Relaxed surfaces of K2TeOF4 (Cmcm)

Miller indices refer to the conventional cell with roughly a = 6.2 Å, b = 13.7 Å, c = 6.5 Å. A slab's termination, or an adsorbate's site, needn't be the most stable one. Unless it was free, the lattice is the bulk crystal's, which may come from another functional.

A (010) slab (16 F, 8 K, 4 O and 4 Te atoms), relaxed in r2SCAN+rVV10 with the first 12 atoms held:
32
Lattice="6.2006 0 0 0 6.5892 0 0 0 27.2589" pbc="T T F"
F 1.502 3.518 12.176
F 4.698 3.518 12.176
F 1.502 6.366 12.176
F 4.698 6.366 12.176
Te 0 4.942 12.251
K 3.1 1.647 12.898
K 3.1 4.942 14.361
Te 0 1.647 15.008
F 1.502 0.223 15.083
F 4.698 0.223 15.083
F 1.502 3.072 15.083
F 4.698 3.072 15.083
K 0 4.942 7.912
F 1.653 0.175 8.437
F 4.548 0.175 8.437
Te 3.1 1.647 8.365
F 1.653 3.12 8.437
F 4.548 3.12 8.437
O 3.1 1.647 10.16
K 3.1 4.942 10.239
K 0 1.647 10.324
O 0 4.942 10.46
O 0 1.647 16.799
K 0 4.942 16.935
K 3.1 1.647 17.019
O 3.1 4.942 17.099
F 1.653 3.469 18.822
F 4.548 3.469 18.822
F 1.653 6.415 18.822
F 4.548 6.415 18.822
Te 3.1 4.942 18.894
K 0 1.647 19.347
